Relaxed structures: P63mc CdS(10-10) on Pa-3 MgSe2(100)

3 cells of CdS(10-10) on 2 of MgSe2(100), with [0001] along [010]; the film is strained by +3.5% and −4.7% in the plane and +0.4% along its normal. The learned potential PET-MAD placed the film on the substrate, for up to three pairs of terminations. DFT then relaxed up to 6 Å on each side of the interface, with the rest of the substrate held and the rest of the film rigid, and the same atoms of each slab alone.

The interface (36 Cd, 24 Mg, 36 S and 48 Se atoms), relaxed in r2SCAN+rVV10:
144
Lattice="6.4411 0 0 0 12.8822 0 0 0 53.76" pbc="T T F"
Se 5.731 0.814 7.393
Se 3.928 4.031 7.389
Se 5.731 7.255 7.393
Se 3.928 10.472 7.389
Mg 3.337 0.027 8.32
Mg 6.322 3.251 8.32
Mg 3.337 6.468 8.32
Mg 6.322 9.692 8.32
Se 2.534 2.607 8.711
Se 0.686 5.831 8.713
Se 2.534 9.049 8.711
Se 0.686 12.272 8.713
Se 5.732 2.509 10.744
Se 3.929 5.727 10.746
Se 5.732 8.95 10.744
Se 3.929 12.168 10.746
Mg 3.185 3.2 11.337
Mg 0.034 6.424 11.34
Mg 3.185 9.642 11.337
Mg 0.034 12.865 11.34
Se 2.534 0.686 12.065
Se 0.686 3.907 12.065
Se 2.534 7.127 12.065
Se 0.686 10.348 12.065
Se 5.755 0.686 13.913
Se 3.907 3.907 13.913
Se 5.755 7.127 13.913
Se 3.907 10.348 13.913
Mg 3.22 0 14.599
Mg 0 3.22 14.599
Mg 3.22 6.441 14.599
Mg 0 9.662 14.599
Se 2.534 2.534 15.285
Se 0.686 5.755 15.285
Se 2.534 8.976 15.285
Se 0.686 12.196 15.285
Se 5.755 2.534 17.133
Se 3.907 5.755 17.133
Se 5.755 8.976 17.133
Se 3.907 12.196 17.133
Mg 0 0 17.82
Mg 3.22 3.22 17.82
Mg 0 6.441 17.82
Mg 3.22 9.662 17.82
Se 2.534 0.686 18.506
Se 0.686 3.907 18.506
Se 2.534 7.127 18.506
Se 0.686 10.348 18.506
Se 5.769 0.732 20.283
Se 3.901 3.926 20.379
Se 5.711 7.092 20.385
Se 3.922 10.313 20.359
Mg 3.257 0.017 20.971
Mg 0.048 3.261 21.022
Mg 0.006 9.578 21.027
Mg 3.159 6.438 21.105
Se 0.714 12.149 21.527
Se 2.583 2.53 21.782
Se 0.617 5.77 21.829
Se 2.58 8.992 21.814
Se 5.784 2.572 23.531
Se 3.935 12.234 23.456
Se 5.779 9.001 23.679
Se 3.714 5.717 23.762
Mg 0.052 0.057 23.863
Mg 6.183 6.442 24.415
Mg 3.332 3.047 24.463
Mg 3.42 9.831 24.484
Se 0.855 10.552 24.685
Se 2.459 0.566 24.863
Se 0.762 3.87 24.922
Se 2.307 7.245 24.964
S 4.364 2.47 26.93
S 4.272 10.873 26.856
S 5.057 6.69 26.963
Cd 0.415 2.536 27.266
Cd 0.328 10.909 27.273
Cd 1.067 6.699 27.463
Cd 3.702 0.23 28.027
S 1.14 0.275 28.178
Cd 4.182 4.645 28.184
Cd 4.106 8.733 28.173
S 1.616 4.483 28.406
S 1.529 8.961 28.383
S 4.499 0.245 30.541
Cd 0.608 0.262 30.672
Cd 0.713 4.558 30.743
S 4.643 4.552 30.688
Cd 0.692 8.845 30.739
S 4.615 8.83 30.668
S 1.4 2.407 31.821
Cd 3.939 2.397 31.84
S 1.4 6.701 31.821
Cd 3.939 6.691 31.84
S 1.4 10.995 31.821
Cd 3.939 10.985 31.84
Cd 0.719 2.4 34.26
S 4.622 2.403 34.279
Cd 0.719 6.694 34.26
S 4.622 6.697 34.279
Cd 0.719 10.988 34.26
S 4.622 10.992 34.279
Cd 3.939 0.249 35.449
S 1.4 0.26 35.429
Cd 3.939 4.543 35.449
S 1.4 4.554 35.429
S 1.4 8.848 35.429
Cd 3.939 8.838 35.449
Cd 0.719 0.252 37.868
S 4.622 0.256 37.887
Cd 0.719 4.546 37.868
S 4.622 4.551 37.887
Cd 0.719 8.841 37.868
S 4.622 8.845 37.887
S 1.4 2.407 39.037
S 1.4 6.701 39.037
S 1.4 10.995 39.037
Cd 3.939 2.397 39.057
Cd 3.939 6.691 39.057
Cd 3.939 10.985 39.057
Cd 0.719 2.4 41.477
S 4.622 2.403 41.495
Cd 0.719 6.694 41.477
S 4.622 6.697 41.495
Cd 0.719 10.988 41.477
S 4.622 10.992 41.495
Cd 3.888 0.255 42.589
Cd 3.888 4.549 42.589
Cd 3.888 8.843 42.589
S 1.355 0.255 42.669
S 1.355 4.549 42.669
S 1.355 8.843 42.669
S 4.586 0.255 45.04
S 4.586 4.549 45.04
S 4.586 8.843 45.04
Cd 0.713 0.254 45.185
Cd 0.713 4.548 45.185
Cd 0.713 8.842 45.185
Cd 3.514 2.402 45.677
Cd 3.514 6.696 45.677
Cd 3.514 10.99 45.677
S 1.216 2.401 46.407
S 1.216 6.695 46.407
S 1.216 10.989 46.407

The strained slab of P63mc CdS(10-10) alone (36 Cd and 36 S atoms), relaxed in r2SCAN+rVV10:
72
Lattice="6.4411 0 0 0 12.8822 0 0 0 33.6" pbc="T T F"
S 4.439 2.395 7.056
S 4.44 6.689 7.054
S 4.439 10.983 7.055
Cd 0.296 2.398 7.781
Cd 0.296 6.691 7.781
Cd 0.296 10.986 7.782
Cd 3.938 0.248 8.273
Cd 3.938 4.542 8.273
Cd 3.939 8.836 8.272
S 1.37 0.251 8.422
S 1.371 4.545 8.423
S 1.371 8.839 8.422
S 4.58 0.245 10.787
S 4.58 4.54 10.788
S 4.58 8.834 10.787
Cd 0.671 0.252 10.868
Cd 0.671 4.547 10.869
Cd 0.671 8.841 10.868
S 1.406 2.4 11.96
Cd 3.945 2.39 11.98
S 1.406 6.694 11.96
Cd 3.945 6.684 11.98
S 1.406 10.989 11.96
Cd 3.945 10.978 11.98
Cd 0.725 2.393 14.4
S 4.628 2.397 14.419
Cd 0.725 6.687 14.4
S 4.628 6.691 14.419
Cd 0.725 10.981 14.4
S 4.628 10.985 14.419
Cd 3.945 0.243 15.588
S 1.406 0.253 15.569
S 1.406 4.547 15.569
Cd 3.945 4.537 15.588
S 1.406 8.841 15.569
Cd 3.945 8.831 15.588
Cd 0.725 0.246 18.008
S 4.628 0.25 18.027
Cd 0.725 4.54 18.008
S 4.628 4.544 18.027
Cd 0.725 8.834 18.008
S 4.628 8.838 18.027
S 1.406 2.4 19.177
Cd 3.945 2.39 19.196
S 1.406 6.694 19.177
Cd 3.945 6.684 19.196
S 1.406 10.989 19.177
Cd 3.945 10.978 19.196
Cd 0.725 2.393 21.616
S 4.628 2.397 21.635
Cd 0.725 6.687 21.616
S 4.628 6.691 21.635
Cd 0.725 10.981 21.616
S 4.628 10.985 21.635
Cd 3.894 0.248 22.729
Cd 3.894 4.543 22.729
Cd 3.894 8.837 22.729
S 1.361 0.248 22.808
S 1.361 4.542 22.808
S 1.361 8.836 22.808
S 4.592 0.248 25.179
S 4.592 4.542 25.179
S 4.592 8.836 25.179
Cd 0.719 0.247 25.325
Cd 0.719 4.541 25.325
Cd 0.719 8.835 25.325
Cd 3.52 2.395 25.817
Cd 3.52 6.689 25.817
Cd 3.52 10.983 25.817
S 1.222 2.395 26.546
S 1.222 6.689 26.546
S 1.222 10.983 26.546
